Relaxed point defects in SrAl2O4 (C2)

Each is one defect in a periodic cell, named by the atoms that it adds and removes. Nearby atoms may have rearranged, and its site needn't be the most stable one. Unless it was free, the lattice is the bulk crystal's, which may come from another functional.

Si in place of one Al atom (Al15O32SiSr8, charge -1), loosely relaxed in r2SCAN:
56
Lattice="0.536 5.0674 -8.4848 -0.536 5.0674 8.4848 8.9751 5.0674 -0.0057" pbc="T T T"
Sr 5.075 7.648 -6.578
Sr 0.51 5.109 -6.406
O 3.423 5.735 -6.264
O 7.847 8.227 -6.327
Al 7.753 7.423 -4.754
O 1.949 3.973 -4.677
Al 3.275 5.129 -4.632
O 4.92 9.294 -4.539
O 8.144 10.646 -4.366
Al 6.445 10.093 -3.908
Si 1.72 7.657 -3.683
O 3.056 6.586 -3.645
O 7.195 8.438 -3.463
Sr 4.95 7.798 -2.342
O 1.436 2.928 -2.162
O 6.175 5.633 -2.233
O 1.91 8.439 -2.185
Sr 8.959 10.015 -2.109
O 6.187 10.43 -2.128
Al 1.59 7.814 -0.555
Al 6.002 5.202 -0.539
O 1.65 6.068 -0.511
Al 1.499 2.689 -0.443
Al 6.021 10.245 -0.398
O 1.524 0.964 -0.157
O 8.968 13.483 -0.137
O 6.034 8.525 -0.028
O 4.464 10.958 -0.037
O 4.527 5.893 0.064
O 8.94 8.461 0.053
O 7.427 5.97 0.155
O 2.845 3.536 0.272
O 7.37 11.085 0.344
Al 2.922 5.282 0.4
O 2.795 8.596 0.435
Al 7.458 7.674 0.549
Al 2.934 10.329 0.536
Al 7.466 12.832 0.458
Sr 4.416 7.652 2.045
O 2.652 5.723 2.082
Sr -0.067 4.913 2.175
O 7.492 7.828 2.284
O 6.008 11.241 3.454
O 1.594 3.83 3.747
Al 2.859 5.067 3.697
Al 7.206 7.313 3.95
O 5.458 6.735 4.023
O -0.224 6.627 4.102
O 4.162 9.276 4.297
Al 5.72 9.999 4.639
Al 1.189 7.531 4.667
O 2.527 6.409 4.758
O 7.038 8.851 4.834
Sr 4.265 7.449 6.126
Sr 8.442 10.244 6.46
O 5.538 8.525 8.168

Si in place of one Al atom (Al15O32SiSr8, atomic moments summing to 0.5 μB), loosely relaxed in r2SCAN:
56
Lattice="0.536 5.0674 -8.4848 -0.536 5.0674 8.4848 8.9751 5.0674 -0.0057" pbc="T T T"
Sr 5.065 7.635 -6.568
Sr 0.504 5.11 -6.385
O 3.441 5.653 -6.256
O 7.818 8.258 -6.319
Al 7.751 7.432 -4.761
O 1.949 3.951 -4.65
Al 3.305 5.062 -4.624
O 4.943 9.255 -4.496
O 8.222 10.851 -4.225
Al 6.463 10.118 -3.894
Si 1.908 7.677 -3.736
O 3.099 6.548 -3.639
O 7.287 8.519 -3.49
Sr 5.079 7.792 -2.334
O 1.698 8.332 -2.255
O 1.381 2.868 -2.155
O 6.284 5.654 -2.207
O 6.174 10.45 -2.13
Sr 8.914 9.97 -2.025
Al 1.539 7.786 -0.558
Al 6.011 5.206 -0.526
O 1.615 6.046 -0.49
Al 1.499 2.669 -0.434
Al 6.016 10.267 -0.396
O 1.506 0.953 -0.119
O 6.055 8.54 -0.057
O 8.959 13.5 -0.095
O 4.511 5.921 -0.022
O 4.458 10.967 -0.031
O 8.956 8.452 0.089
O 2.868 3.523 0.227
O 7.406 5.975 0.227
O 2.816 8.59 0.306
Al 2.936 5.268 0.363
O 7.367 11.1 0.353
Al 2.932 10.316 0.522
Al 7.445 12.851 0.468
Al 7.46 7.688 0.564
Sr 4.403 7.666 1.932
Sr -0.023 4.959 2.118
O 2.717 5.711 2.057
O 7.452 7.905 2.289
O 5.965 11.282 3.51
O 1.665 3.805 3.687
Al 2.934 5.092 3.679
O 5.37 6.675 3.926
Al 7.016 7.365 3.887
O -0.24 6.604 4.069
O 4.186 9.257 4.372
Al 1.162 7.499 4.674
Al 5.738 10.006 4.672
O 2.495 6.368 4.77
O 7.041 8.829 4.846
Sr 4.201 7.43 6.172
Sr 8.405 10.287 6.495
O 5.521 8.53 8.166

Si in place of one Al atom (Al35O72SiSr18, charge +1), relaxed in r2SCAN:
126
Lattice="5.0236 -7.6011 -8.4877 -5.0236 -7.6011 8.4877 -8.4391 5.0674 -8.4791" pbc="T T T"
Sr -3.457 -2.57 -14.961
O -2.018 -3.744 -13.267
Al -5.141 -5.19 -13.179
Al -5.138 -0.055 -13.173
Al -2.238 -5.161 -12.261
O -5.375 -3.798 -12.153
O -6.788 -1.964 -10.678
O -6.814 -7.073 -10.648
O -2.358 -4.533 -10.63
Sr -3.934 -7.602 -10.549
Sr 0.552 -5.084 -10.52
Sr -4 -2.602 -10.453
Al 2.071 -7.439 -8.96
Al -6.908 -2.365 -8.98
Al -6.922 2.701 -8.972
Al -6.913 -7.453 -8.946
Al -2.425 -4.921 -8.927
O -6.841 -4.104 -8.775
O -2.345 -1.578 -8.834
O -6.851 0.964 -8.752
O -6.891 -9.188 -8.69
O -2.384 -6.659 -8.715
O -8.433 -6.729 -8.474
O 0.536 -6.743 -8.492
O -8.43 -1.669 -8.491
O -3.948 -4.224 -8.406
O -5.51 -1.578 -8.258
O -5.527 -6.659 -8.219
O 3.434 -6.63 -8.207
O -1.034 -4.111 -8.228
Al -0.984 -7.449 -8.007
Al -5.499 -4.925 -7.998
Al -0.996 -2.369 -8.029
Al -5.466 0.162 -8.03
Sr -3.89 -7.62 -6.499
Sr -8.452 -5.031 -6.461
Sr 0.528 -5.084 -6.449
Sr -4.03 -2.538 -6.387
Sr -8.446 0.01 -6.443
O -5.531 -9.6 -6.298
O -1.091 -7.048 -6.308
O -5.707 -4.545 -6.3
O -1.143 -1.943 -6.338
O -5.547 0.551 -6.328
O 2.067 -6.348 -4.857
O -2.514 -3.802 -4.857
O -6.97 -1.276 -4.857
O -2.505 -8.867 -4.825
O -6.981 -6.421 -4.754
Al -5.707 -10.22 -4.683
Al -1.184 -7.712 -4.689
Al -5.675 -5.193 -4.68
Al -10.165 -2.639 -4.696
Al -1.203 -2.634 -4.724
Al -5.672 -0.096 -4.7
O 0.285 -8.59 -4.256
O -4.215 -6.082 -4.281
O 0.264 -3.522 -4.284
O -8.627 -8.471 -4.211
O -8.703 -3.534 -4.247
O -4.224 -0.992 -4.225
O -8.703 1.531 -4.236
O -4.268 -11.063 -4.14
Al -2.755 -10.23 -3.769
Si -7.259 -7.682 -3.765
Al 1.748 -7.709 -3.812
Al -2.76 -5.178 -3.817
Al -7.24 -2.643 -3.804
Al -2.757 -0.111 -3.789
O -1.458 -11.405 -3.674
O -6.041 -8.77 -3.697
O -1.443 -1.272 -3.662
O -5.93 1.296 -3.68
O -10.433 -6.316 -3.621
O -1.448 -6.337 -3.649
O -5.941 -3.826 -3.645
O -10.425 -1.282 -3.635
O -7.385 -7.063 -2.264
O -2.799 -9.544 -2.157
O -11.834 -4.49 -2.183
O -2.902 -4.535 -2.197
O -7.325 -1.966 -2.19
O -2.832 0.558 -2.17
Sr 0.027 -10.157 -2.067
Sr 0.013 -5.065 -2.051
Sr -4.369 -7.582 -2.038
Sr -9.054 -4.987 -2
Sr -4.477 -2.533 -2.045
Al -2.943 -9.967 -0.462
Al -7.441 -7.448 -0.526
Al -2.959 -4.903 -0.491
Al -7.444 -2.368 -0.494
O -7.406 -4.107 -0.271
O -2.906 -11.704 -0.245
O -2.906 -6.639 -0.248
O -2.918 -1.575 -0.247
O -8.961 -6.744 -0.05
O -4.483 -9.272 -0.01
O -4.481 -4.2 0.001
O -8.986 -1.682 -0.033
O -0.008 -1.665 -0.016
O -6.042 -6.636 0.136
O -10.549 -4.114 0.243
O -1.555 -4.116 0.201
O -1.57 -9.167 0.283
O -6.07 -1.583 0.261
Al -6.017 -4.907 0.444
Al -1.522 -12.493 0.486
Al -1.519 -7.426 0.483
Al -10.505 -2.376 0.482
Al -1.532 -2.385 0.455
Sr -4.515 -7.596 2.034
Sr -4.509 -2.561 2.049
Sr -8.985 -5.065 2.053
O -1.598 -12.072 2.185
O -1.614 -7.017 2.177
O -6.124 -4.56 2.153
O -1.61 -2.021 2.161
O -3.038 -8.866 3.622
O -7.549 -6.332 3.657
O -3.051 -3.802 3.668
Al -6.222 -5.188 3.787
O -4.761 -6.07 4.239
Al -3.312 -10.227 4.676
Al -3.298 -5.189 4.695
Sr -5.011 -7.59 6.423

Si in place of one Al atom (Al15O32SiSr8, charge +1), relaxed in HSE06:
56
Lattice="0.536 5.0674 -8.4848 -0.536 5.0674 8.4848 8.9751 5.0674 -0.0057" pbc="T T T"
Sr 0.516 4.967 -6.464
Sr 5.053 7.534 -6.49
O 6.44 6.342 -4.791
O 1.931 3.833 -4.744
Al 3.267 4.957 -4.66
Al 7.789 7.463 -4.722
O 4.76 9.146 -4.386
O 0.332 6.754 -4.238
Al 6.207 10.024 -3.873
Si 1.705 7.536 -3.805
O 7.555 8.904 -3.771
O 2.922 6.45 -3.75
O 1.602 8.157 -2.305
O 6.033 10.573 -2.224
O 1.571 2.984 -2.131
O 6.186 5.715 -2.106
Sr 4.582 7.632 -2.04
Sr 8.931 10.012 -2.015
Al 1.529 7.735 -0.577
Al 5.998 10.257 -0.512
Al 1.518 2.657 -0.418
Al 6.011 5.239 -0.424
O 1.606 6.004 -0.41
O 6.06 8.53 -0.233
O 0.01 8.439 -0.091
O 4.474 5.92 0.047
O 8.969 8.445 0.047
O 4.484 10.978 -0.022
O 2.924 8.532 0.114
O 7.42 11.061 0.124
O 2.907 3.473 0.27
Al 2.924 5.215 0.447
O 7.377 6.021 0.363
Al 7.46 12.792 0.389
Al 7.437 7.765 0.546
Al 2.968 10.251 0.463
Sr -0.054 5.127 2.023
Sr 4.419 7.597 2.035
O 2.674 5.645 2.132
O 7.422 13.084 2.11
O 7.319 8.265 2.215
O 2.959 10.542 2.182
O 5.958 6.379 3.647
O 1.449 3.725 3.69
Al 2.749 4.961 3.742
Al 7.225 7.574 3.81
O 8.696 11.637 4.246
O 4.157 9.21 4.429
Al 1.172 7.464 4.714
O 2.503 6.318 4.799
Al 5.662 10.061 4.773
O 6.957 8.885 4.912
Sr 3.954 7.547 6.436
Sr 8.381 10.218 6.485
O 5.529 8.56 8.223
O 1.007 5.992 8.33

Si in place of one Al atom (Al15O32SiSr8, atomic moments summing to 0.5 μB), relaxed in HSE06:
56
Lattice="0.536 5.0674 -8.4848 -0.536 5.0674 8.4848 8.9751 5.0674 -0.0057" pbc="T T T"
Sr 5.068 7.627 -6.567
Sr 0.489 5.1 -6.374
O 3.441 5.65 -6.258
O 7.823 8.248 -6.32
Al 7.75 7.432 -4.757
O 1.946 3.958 -4.642
Al 3.304 5.064 -4.625
O 4.946 9.257 -4.494
O 8.211 10.862 -4.225
Al 6.469 10.119 -3.894
Si 1.907 7.676 -3.736
O 3.103 6.56 -3.647
O 7.283 8.515 -3.485
Sr 5.096 7.798 -2.339
O 1.693 8.325 -2.259
O 1.376 2.867 -2.152
O 6.29 5.66 -2.202
O 6.17 10.456 -2.131
Sr 8.909 9.969 -2.04
Al 1.54 7.78 -0.56
Al 6.012 5.202 -0.524
O 1.616 6.042 -0.495
Al 1.498 2.669 -0.432
Al 6.017 10.267 -0.399
O 1.507 0.953 -0.117
O 6.06 8.54 -0.066
O 8.963 13.496 -0.095
O 4.51 5.914 -0.026
O 4.459 10.966 -0.028
O 8.956 8.453 0.093
O 2.867 3.52 0.23
O 7.402 5.975 0.233
O 2.815 8.589 0.3
Al 2.935 5.263 0.361
O 7.365 11.096 0.355
Al 2.931 10.312 0.521
Al 7.45 12.845 0.467
Al 7.459 7.688 0.564
Sr 4.398 7.657 1.921
Sr -0.031 4.964 2.122
O 2.72 5.708 2.055
O 7.45 7.917 2.286
O 5.966 11.282 3.515
O 1.663 3.809 3.699
Al 2.939 5.093 3.678
O 5.375 6.681 3.924
Al 7.015 7.378 3.884
O -0.239 6.606 4.068
O 4.182 9.264 4.382
Al 1.159 7.501 4.677
Al 5.737 10.008 4.678
O 2.493 6.372 4.762
O 7.043 8.836 4.85
Sr 4.198 7.426 6.165
Sr 8.405 10.277 6.503
O 5.529 8.527 8.163

Si in place of one Al atom (Al15O32SiSr8, charge -1), relaxed in HSE06:
56
Lattice="0.536 5.0674 -8.4848 -0.536 5.0674 8.4848 8.9751 5.0674 -0.0057" pbc="T T T"
Sr 5.073 7.64 -6.575
Sr 0.493 5.107 -6.393
O 3.418 5.736 -6.265
O 7.852 8.223 -6.329
Al 7.75 7.428 -4.751
O 1.946 3.978 -4.671
Al 3.274 5.133 -4.633
O 4.925 9.295 -4.54
O 8.141 10.668 -4.355
Al 6.45 10.096 -3.908
O 3.059 6.594 -3.652
Si 1.716 7.648 -3.683
O 7.194 8.44 -3.461
Sr 4.961 7.802 -2.353
O 1.431 2.931 -2.161
O 6.174 5.636 -2.232
O 1.911 8.431 -2.189
Sr 8.954 10.018 -2.113
O 6.181 10.437 -2.129
Al 1.594 7.809 -0.556
Al 6.004 5.197 -0.539
O 1.656 6.065 -0.516
Al 1.5 2.688 -0.443
Al 6.023 10.247 -0.4
O 1.526 0.964 -0.155
O 8.973 13.479 -0.14
O 6.04 8.527 -0.036
O 4.466 10.957 -0.031
O 4.528 5.885 0.063
O 8.945 8.462 0.063
O 7.424 5.969 0.159
O 2.85 3.531 0.267
O 7.37 11.083 0.35
Al 2.923 5.275 0.398
O 2.794 8.594 0.438
Al 7.46 7.673 0.544
Al 2.934 10.326 0.537
Al 7.471 12.828 0.457
Sr 4.415 7.641 2.037
O 2.658 5.714 2.08
Sr -0.073 4.913 2.186
O 7.491 7.837 2.278
O 6.008 11.244 3.456
Al 2.862 5.062 3.698
O 1.592 3.828 3.756
Al 7.198 7.328 3.942
O 5.46 6.741 4.023
O -0.228 6.629 4.102
O 4.159 9.281 4.301
Al 5.717 10.002 4.641
O 2.523 6.412 4.747
Al 1.184 7.533 4.669
O 7.043 8.861 4.832
Sr 4.262 7.438 6.118
Sr 8.444 10.235 6.469
O 5.547 8.521 8.161
